Relaxed point defects in CaGa2O4 (Pnma)

Each is one defect in a periodic cell, named by the atoms that it adds and removes. Nearby atoms may have rearranged, and its site needn't be the most stable one. Unless it was free, the lattice is the bulk crystal's, which may come from another functional.

One interstitial F atom (Ca16FGa32O64, charge -1), loosely relaxed in r2SCAN:
113
Lattice="-9.115 -5.9672 0 9.115 -5.9672 0 0 -5.9672 10.5646" pbc="T T T"
O -3.497 -8.207 0.091
O 5.652 -8.207 0.226
O 5.629 -5.259 0.199
O -3.487 -5.187 0.2
O -0.693 -11.23 0.733
O -0.698 -8.205 0.72
O -0.693 -5.181 0.733
O -0.732 -2.238 0.743
Ga -5.246 -8.207 1.122
Ga 3.827 -8.207 1.09
Ga -5.306 -5.219 1.094
Ga 3.81 -5.227 1.094
Ga 0.62 -9.691 1.176
Ga -8.5 -6.725 1.163
Ga 0.62 -6.717 1.175
Ga 0.617 -3.718 1.164
Ca -2.276 -9.785 1.418
Ca -2.277 -6.627 1.419
Ca 6.786 -6.728 1.64
Ca -2.329 -3.716 1.64
O 1.863 -11.172 1.692
O 1.881 -8.205 1.705
O 1.863 -5.237 1.693
O 1.87 -2.238 1.684
O -4.861 -9.74 2.293
O 4.336 -9.692 2.274
O -4.861 -6.673 2.292
O 4.337 -6.722 2.274
F -2.985 -8.207 2.483
O -0.231 -12.681 2.983
O -0.262 -9.682 2.99
O -0.263 -6.725 2.989
O -0.231 -3.729 2.984
O -2.671 -11.171 3.57
Ca 2.222 -9.701 3.644
O 6.436 -8.206 3.573
Ca -6.859 -6.715 3.632
Ca 2.221 -6.71 3.644
O -2.671 -5.24 3.57
Ca 2.256 -3.73 3.634
Ga -3.884 -9.666 4.138
Ga 5.157 -9.713 4.09
Ga -3.884 -6.747 4.137
Ga 5.157 -6.699 4.091
Ga -0.725 -11.185 4.183
Ga -0.758 -8.203 4.22
Ga 8.39 -8.205 4.175
Ga -0.726 -5.223 4.184
O 3.836 -11.178 4.506
O -5.276 -8.206 4.524
O 3.819 -8.206 4.498
O 3.836 -5.236 4.507
O -2.635 -8.205 4.579
O 1.121 -11.212 5.03
O -8.018 -8.205 5.036
O 1.074 -8.205 5.037
O 1.12 -5.198 5.031
O -1.053 -12.69 5.509
O 8.061 -9.687 5.509
O -0.984 -9.793 5.581
O -0.985 -6.616 5.582
O -3.791 -12.691 6.031
O 5.323 -9.687 6.031
O -3.868 -9.771 6.132
O -3.868 -6.642 6.132
Ga 0.773 -12.685 6.365
Ga -8.342 -9.694 6.367
Ga 0.779 -9.712 6.387
Ga 3.985 -8.207 6.428
Ga 0.777 -6.699 6.388
Ga -5.148 -11.197 6.45
Ga 3.966 -11.186 6.451
Ga -5.133 -8.208 6.467
Ca -2.21 -8.206 6.838
Ca -2.195 -14.173 6.904
Ca -2.205 -11.2 6.927
Ca 6.909 -11.177 6.928
O 2.685 -12.69 6.99
O -6.429 -9.69 6.99
O 2.707 -9.699 6.963
O 2.706 -6.714 6.963
O 0.245 -14.173 7.557
O 0.289 -11.209 7.576
O 0.275 -8.206 7.562
O 0.289 -5.202 7.577
O 4.78 -8.207 8.22
O -4.332 -11.206 8.286
O 4.782 -11.176 8.286
O -4.316 -8.208 8.29
O -1.846 -9.702 8.848
O -1.846 -6.711 8.848
O -1.848 -15.673 8.868
Ca 2.359 -14.173 8.917
O -1.847 -12.674 8.868
Ca -6.75 -11.185 8.922
Ca 2.365 -11.195 8.922
Ca 2.364 -8.206 8.922
Ga -0.559 -14.174 9.356
Ga -3.836 -12.688 9.418
Ga -0.55 -11.177 9.357
Ga 8.563 -11.203 9.357
Ga 5.277 -9.693 9.416
Ga -0.58 -8.208 9.354
Ga 5.319 -12.686 9.451
Ga -3.796 -9.697 9.451
O 0.77 -15.668 9.794
O 0.77 -12.678 9.793
O 0.772 -9.686 9.779
O 0.771 -6.726 9.779
O -5.631 -12.677 10.326
O 3.487 -12.692 10.33
O -5.629 -9.689 10.33
O 3.484 -9.704 10.326

One interstitial F atom (Ca16FGa32O64, charge +1), loosely relaxed in r2SCAN:
113
Lattice="-9.115 -5.9672 0 9.115 -5.9672 0 0 -5.9672 10.5646" pbc="T T T"
O -3.498 -8.227 0.23
O 5.607 -5.213 0.25
F -3.425 -5.388 0.284
O 5.591 -7.905 0.501
O -0.746 -11.197 0.776
O -0.762 -8.236 0.77
O -0.795 -5.249 0.753
O -0.702 -2.224 0.831
Ga -5.315 -8.236 1.116
Ga -5.407 -5.256 1.144
Ga 3.786 -5.239 1.119
Ga 0.55 -9.719 1.186
Ga 3.721 -8.225 1.15
Ga -8.518 -6.749 1.174
Ga 0.56 -6.724 1.169
Ga 0.577 -3.748 1.177
Ca -2.371 -9.709 1.645
O 1.842 -11.211 1.71
O 1.837 -8.247 1.703
Ca -2.322 -6.78 1.7
O 1.832 -5.244 1.693
O 1.882 -2.257 1.709
Ca 6.862 -6.634 1.781
Ca -2.302 -3.748 1.78
O -4.797 -9.72 2.299
O 4.338 -9.745 2.253
O -4.783 -6.723 2.275
O 4.259 -6.726 2.315
O -0.213 -12.7 3.027
O -0.253 -9.724 3
O -0.246 -6.742 2.999
O -0.234 -3.765 3.016
O -2.706 -11.21 3.636
O -2.707 -8.238 3.602
O 6.412 -8.229 3.617
O -2.7 -5.26 3.603
Ca 2.201 -3.763 3.644
Ca 2.176 -9.732 3.675
Ca -6.916 -6.752 3.666
Ca 2.182 -6.742 3.656
Ga -3.984 -9.729 4.126
Ga 5.124 -9.736 4.119
Ga 5.111 -6.755 4.11
Ga -3.981 -6.741 4.116
Ga -0.73 -11.211 4.203
Ga -0.754 -8.239 4.192
Ga 8.377 -8.239 4.209
Ga -0.748 -5.257 4.208
O 3.796 -11.22 4.505
O 3.787 -8.258 4.501
O -5.309 -8.238 4.51
O 3.791 -5.251 4.517
O 1.071 -11.223 5.058
O -8.035 -8.253 5.07
O 1.056 -8.237 5.062
O 1.07 -5.255 5.07
O -1.063 -12.733 5.517
O -1.076 -9.734 5.512
O 8.039 -9.737 5.526
O -1.079 -6.744 5.518
O -3.852 -12.737 6.045
O 5.281 -9.74 6.047
O -3.848 -9.734 6.087
O -3.829 -6.741 6.05
Ga 0.756 -12.727 6.393
Ga -5.19 -11.245 6.436
Ga -8.375 -9.738 6.403
Ga 0.73 -9.734 6.409
Ga 3.934 -8.257 6.45
Ga -5.17 -8.222 6.443
Ga 0.734 -6.753 6.401
Ga 3.945 -11.22 6.454
Ca -2.216 -11.266 6.836
Ca -2.229 -14.227 6.905
Ca 6.887 -11.226 6.923
Ca -2.203 -8.242 6.893
O 2.691 -12.72 6.98
O -6.415 -9.739 7.013
O 2.675 -9.729 6.98
O 2.676 -6.753 6.987
O 0.233 -14.216 7.582
O 0.279 -11.256 7.565
O 0.222 -8.233 7.586
O 0.223 -5.259 7.584
O -4.34 -11.316 8.28
O 4.766 -11.201 8.275
O 4.76 -8.29 8.263
O -4.353 -8.174 8.28
O -1.811 -9.871 8.597
O -1.876 -15.709 8.876
Ca 2.322 -14.194 8.934
O -1.906 -12.75 8.867
Ca -6.806 -11.228 8.926
Ca 2.319 -11.21 8.932
Ca 2.293 -8.237 8.94
O -1.902 -6.752 8.885
Ga -3.894 -9.766 9.156
Ga -0.609 -11.243 9.349
Ga -0.606 -14.221 9.389
Ga -3.828 -12.835 9.402
Ga 8.512 -11.235 9.399
Ga -0.675 -8.273 9.417
Ga 5.276 -12.622 9.463
Ga 5.287 -9.739 9.476
O 0.757 -15.692 9.815
O 0.72 -12.714 9.801
O 0.692 -9.726 9.804
O 0.735 -6.734 9.803
O -5.595 -12.67 10.34
O 3.46 -12.711 10.342
O -5.511 -9.747 10.326
O 3.458 -9.715 10.344
O -2.79 -8.919 10.348

One interstitial F atom (Ca16FGa32O64, charge +3), loosely relaxed in r2SCAN:
113
Lattice="-9.115 -5.9672 0 9.115 -5.9672 0 0 -5.9672 10.5646" pbc="T T T"
O -3.517 -8.282 0.194
O 5.628 -8.223 0.212
O -3.525 -5.274 0.194
O 5.603 -5.215 0.202
F -0.974 -5.481 0.62
O -0.756 -8.248 0.746
O -0.762 -11.255 0.762
Ga 1.527 -3.749 0.77
O -0.787 -2.292 1.005
Ga -5.226 -8.17 1.127
Ga 3.783 -8.238 1.078
Ga 3.885 -5.309 1.122
Ga -5.337 -5.245 1.073
Ga 0.578 -9.73 1.166
Ga 0.609 -6.839 1.182
Ga -8.488 -6.66 1.23
Ca -2.334 -9.739 1.638
Ca -2.57 -3.806 1.597
O -0.312 -3.536 1.596
O 1.864 -11.198 1.694
O -7.175 -8.156 1.717
O 1.857 -8.246 1.691
Ca -2.418 -6.811 1.653
Ca 6.707 -6.711 1.686
O 1.871 -5.311 1.7
O -4.816 -9.727 2.269
O 4.296 -9.721 2.27
O 4.335 -6.765 2.285
O -4.766 -6.707 2.283
O -0.284 -6.686 2.936
O -0.246 -12.678 3.007
O -0.253 -9.709 2.967
O -0.17 -3.588 3.044
O -2.711 -11.212 3.581
Ca 2.209 -9.716 3.632
O -2.708 -8.227 3.573
O 6.415 -8.227 3.577
O -2.685 -5.226 3.557
Ca -6.896 -6.721 3.684
Ca 2.211 -6.734 3.654
Ca 2.23 -3.734 3.708
Ga -3.971 -9.721 4.098
Ga 5.13 -9.712 4.117
Ga -3.975 -6.731 4.114
Ga 5.128 -6.738 4.122
Ga -0.755 -11.176 4.175
Ga -0.764 -8.231 4.155
Ga -0.824 -5.304 4.234
Ga 8.286 -8.106 4.268
O 3.821 -11.205 4.499
O -5.305 -8.22 4.503
O 3.806 -8.233 4.498
O 3.799 -5.251 4.502
O 1.062 -11.203 5.031
O 1.049 -8.211 5.009
O 1.015 -5.227 5.005
O -8.084 -8.214 5.052
O -1.101 -12.666 5.54
O -1.084 -9.712 5.494
O 8.028 -9.711 5.457
O -1.098 -6.75 5.503
O -3.84 -9.718 6.034
O -3.82 -6.725 6.047
O -3.834 -12.715 6.052
O 5.303 -9.722 6.051
Ga 0.744 -9.719 6.333
Ga 0.744 -12.701 6.371
Ga -5.174 -11.21 6.444
Ga 3.972 -11.208 6.432
Ga -8.388 -9.716 6.385
Ga -5.166 -8.23 6.446
Ga 3.964 -8.236 6.427
Ga 0.738 -6.737 6.352
Ca -2.233 -14.193 6.926
Ca -2.262 -11.2 6.871
Ca 6.892 -11.216 6.923
O 2.684 -9.721 6.947
Ca -2.249 -8.235 6.868
O 2.672 -6.735 6.946
O 2.686 -12.708 6.953
O -6.451 -9.725 6.959
O 0.246 -11.213 7.529
O 0.241 -8.234 7.523
O 0.223 -14.193 7.574
O 0.223 -5.269 7.565
O -4.348 -11.217 8.253
O 4.764 -11.202 8.289
O 4.751 -8.257 8.284
O -4.337 -8.232 8.259
O -1.885 -12.722 8.829
Ca 2.358 -11.263 8.812
O 7.251 -9.742 8.845
Ca 2.356 -8.2 8.808
Ca 2.323 -14.208 8.914
Ca -6.794 -11.222 8.913
O -1.863 -9.734 8.88
O -1.868 -6.771 8.882
Ga -0.609 -11.264 9.247
Ga -0.595 -8.253 9.26
Ga -0.607 -14.219 9.373
Ga -3.836 -12.704 9.425
Ga 5.287 -12.722 9.443
Ga 8.508 -11.236 9.387
Ga -3.845 -9.727 9.419
Ga 5.359 -9.73 9.417
O 0.654 -9.747 9.734
O 0.726 -15.719 9.795
O 0.714 -12.657 9.822
O 0.674 -6.861 9.862
O -5.652 -12.723 10.318
O 3.474 -12.703 10.328
O -5.647 -9.721 10.312
O 3.253 -9.731 10.423

One interstitial F atom (Ca16FGa32O64, atomic moments summing to 0.9 μB), loosely relaxed in r2SCAN:
113
Lattice="-9.115 -5.9672 0 9.115 -5.9672 0 0 -5.9672 10.5646" pbc="T T T"
O -3.491 -8.206 0.146
O 5.65 -8.207 0.224
O 5.628 -5.255 0.2
O -3.487 -5.191 0.201
O -0.692 -11.227 0.735
O -0.698 -8.205 0.73
O -0.693 -5.184 0.736
O -0.731 -2.239 0.749
Ga -5.269 -8.209 1.115
Ga 3.828 -8.208 1.091
Ga -5.307 -5.215 1.091
Ga 3.809 -5.231 1.09
Ga 0.628 -9.691 1.165
Ga -8.502 -6.724 1.159
Ga 0.627 -6.716 1.164
Ga 0.614 -3.72 1.159
Ca -2.263 -9.793 1.418
Ca -2.266 -6.62 1.422
Ca 6.785 -6.728 1.635
Ca -2.33 -3.718 1.634
O 1.863 -11.173 1.693
O 1.882 -8.204 1.707
O 1.864 -5.237 1.693
O 1.869 -2.238 1.686
O -4.869 -9.741 2.299
O 4.338 -9.694 2.28
O -4.867 -6.675 2.297
O 4.338 -6.721 2.279
F -2.989 -8.209 2.558
O -0.234 -12.676 2.984
O -0.26 -9.677 2.99
O -0.26 -6.729 2.99
O -0.234 -3.733 2.984
O -2.687 -11.161 3.573
Ca 2.237 -9.701 3.637
O 6.438 -8.207 3.572
Ca -6.896 -6.714 3.63
Ca 2.237 -6.709 3.637
O -2.688 -5.251 3.573
Ca 2.218 -3.731 3.63
Ga -3.991 -9.746 4.124
Ga 5.162 -9.696 4.097
Ga -3.994 -6.665 4.123
Ga 5.162 -6.717 4.097
Ga -0.735 -11.183 4.182
Ga -0.643 -8.203 4.224
Ga 8.384 -8.205 4.174
Ga -0.736 -5.226 4.182
O -2.632 -8.199 4.404
O 3.812 -11.169 4.524
O -5.276 -8.208 4.506
O 3.83 -8.207 4.503
O 3.814 -5.244 4.522
O 1.1 -11.195 5.034
O -8.026 -8.205 5.036
O 1.099 -5.216 5.034
O 1.125 -8.205 5.052
O -1.056 -12.682 5.507
O 8.058 -9.695 5.507
O -0.999 -9.733 5.562
O -1.001 -6.673 5.564
O -3.792 -12.684 6.036
O 5.323 -9.695 6.036
O -3.835 -9.736 6.09
O -3.836 -6.675 6.091
Ga 0.77 -12.684 6.369
Ga -8.346 -9.695 6.369
Ga 0.787 -9.712 6.398
Ga 3.984 -8.207 6.439
Ga 0.785 -6.699 6.398
Ga -5.139 -11.196 6.466
Ga 3.974 -11.185 6.467
Ga -5.135 -8.208 6.459
Ca -2.197 -14.172 6.908
Ca -2.198 -11.196 6.92
Ca 6.915 -11.181 6.922
Ca -2.195 -8.205 6.908
O 2.699 -12.687 6.979
O -6.417 -9.694 6.979
O 2.713 -9.699 6.977
O 2.713 -6.714 6.977
O 0.246 -14.173 7.555
O 0.277 -11.205 7.569
O 0.275 -8.206 7.563
O 0.277 -5.206 7.57
O 4.796 -8.206 8.237
O -4.318 -11.197 8.278
O 4.797 -11.184 8.279
O -4.307 -8.208 8.278
O -1.844 -9.697 8.847
O -1.843 -6.715 8.847
O -1.847 -15.672 8.871
Ca 2.362 -14.174 8.915
O -1.846 -12.673 8.87
Ca -6.751 -11.186 8.926
Ca 2.364 -11.195 8.925
Ca 2.368 -8.206 8.928
Ga -0.559 -14.174 9.361
Ga -3.825 -12.687 9.428
Ga -0.552 -11.178 9.36
Ga 8.561 -11.201 9.36
Ga 5.29 -9.693 9.427
Ga -0.568 -8.207 9.368
Ga 5.321 -12.688 9.452
Ga -3.795 -9.695 9.452
O 0.771 -15.667 9.786
O 0.771 -12.679 9.785
O 0.773 -9.688 9.778
O 0.772 -6.723 9.777
O -5.622 -12.677 10.327
O 3.492 -12.693 10.329
O -5.624 -9.69 10.329
O 3.493 -9.706 10.325

One interstitial F atom (Ca16FGa32O64, charge +2, atomic moments summing to 0.9 μB), loosely relaxed in r2SCAN:
113
Lattice="-9.115 -5.9672 0 9.115 -5.9672 0 0 -5.9672 10.5646" pbc="T T T"
O -3.494 -8.236 0.231
O 5.617 -5.249 0.231
F -3.433 -5.412 0.292
O 5.66 -7.957 0.397
O -0.747 -11.208 0.774
O -0.761 -8.235 0.776
O -0.781 -5.245 0.768
O -0.735 -2.245 0.793
Ga -5.31 -8.241 1.119
Ga 3.685 -8.226 1.149
Ga 3.799 -5.245 1.112
Ga 0.545 -9.725 1.188
Ga -8.524 -6.749 1.181
Ga 0.563 -6.727 1.182
Ga -5.404 -5.264 1.151
Ga 0.6 -3.749 1.172
Ca -2.37 -9.721 1.645
O 1.844 -11.208 1.709
O 1.833 -8.247 1.71
Ca -2.324 -6.795 1.706
O 1.852 -5.256 1.691
O 1.875 -2.257 1.697
Ca 6.862 -6.654 1.777
Ca -2.231 -3.793 1.878
O 4.363 -9.731 2.224
O -4.789 -9.73 2.292
O 4.313 -6.755 2.277
O -4.785 -6.729 2.279
O -0.218 -12.706 3.023
O -0.257 -9.727 3.004
O -0.245 -6.737 3.005
O -0.203 -3.761 3.025
O -2.703 -11.213 3.628
O -2.706 -8.241 3.606
O 6.422 -8.232 3.62
O -2.7 -5.265 3.622
Ca 2.203 -3.762 3.645
Ca 2.165 -9.732 3.677
Ca -6.922 -6.751 3.667
Ca 2.182 -6.741 3.661
Ga -3.979 -9.729 4.123
Ga 5.112 -9.731 4.118
Ga 5.125 -6.757 4.11
Ga -3.983 -6.745 4.115
Ga -0.74 -11.209 4.206
Ga -0.755 -8.237 4.193
Ga 8.387 -8.232 4.223
Ga -0.734 -5.26 4.223
O 3.793 -11.214 4.492
O 3.789 -8.25 4.488
O -5.313 -8.241 4.503
O 3.799 -5.258 4.496
O 1.063 -11.221 5.07
O -8.034 -8.244 5.082
O 1.056 -8.234 5.059
O 1.079 -5.251 5.08
O -1.072 -12.722 5.523
O -1.084 -9.726 5.523
O 8.042 -9.73 5.527
O -1.077 -6.739 5.522
O -3.849 -12.728 6.043
O 5.277 -9.731 6.042
O -3.857 -9.735 6.093
O -3.845 -6.738 6.051
Ga 0.74 -12.714 6.398
Ga -5.198 -11.248 6.417
Ga 3.936 -11.21 6.44
Ga -8.377 -9.731 6.406
Ga 0.732 -9.724 6.399
Ga 3.937 -8.252 6.439
Ga -5.189 -8.215 6.427
Ga 0.737 -6.748 6.397
Ca -2.231 -14.219 6.904
Ca -2.218 -11.254 6.857
Ca 6.884 -11.214 6.905
Ca -2.212 -8.217 6.878
O 2.678 -12.709 6.984
O -6.411 -9.733 7.023
O 2.671 -9.729 6.975
O 2.679 -6.75 6.98
O 0.223 -14.204 7.588
O 0.23 -11.226 7.578
O 0.237 -8.227 7.581
O 0.221 -5.255 7.588
O -4.333 -11.33 8.265
O 4.763 -11.181 8.258
O 4.766 -8.281 8.26
O -4.345 -8.165 8.276
O -1.818 -9.765 8.699
O -1.882 -15.7 8.875
Ca 2.289 -14.184 8.921
O -1.902 -12.717 8.881
Ca -6.831 -11.238 8.922
Ca 2.326 -11.21 8.932
Ca 2.34 -8.238 8.93
O -1.899 -6.762 8.882
Ga -4.026 -9.77 9.114
Ga -0.614 -14.209 9.397
Ga -3.821 -12.838 9.414
Ga 5.272 -12.592 9.406
Ga -0.588 -11.237 9.385
Ga 8.499 -11.218 9.397
Ga -0.569 -8.223 9.391
Ga 5.295 -9.731 9.474
O 0.744 -15.69 9.816
O 0.725 -12.709 9.811
O 0.721 -9.724 9.803
O 0.742 -6.737 9.807
O -5.591 -12.668 10.338
O 3.487 -12.737 10.332
O -5.552 -9.739 10.319
O 3.474 -9.725 10.342
O -2.921 -9.115 10.465
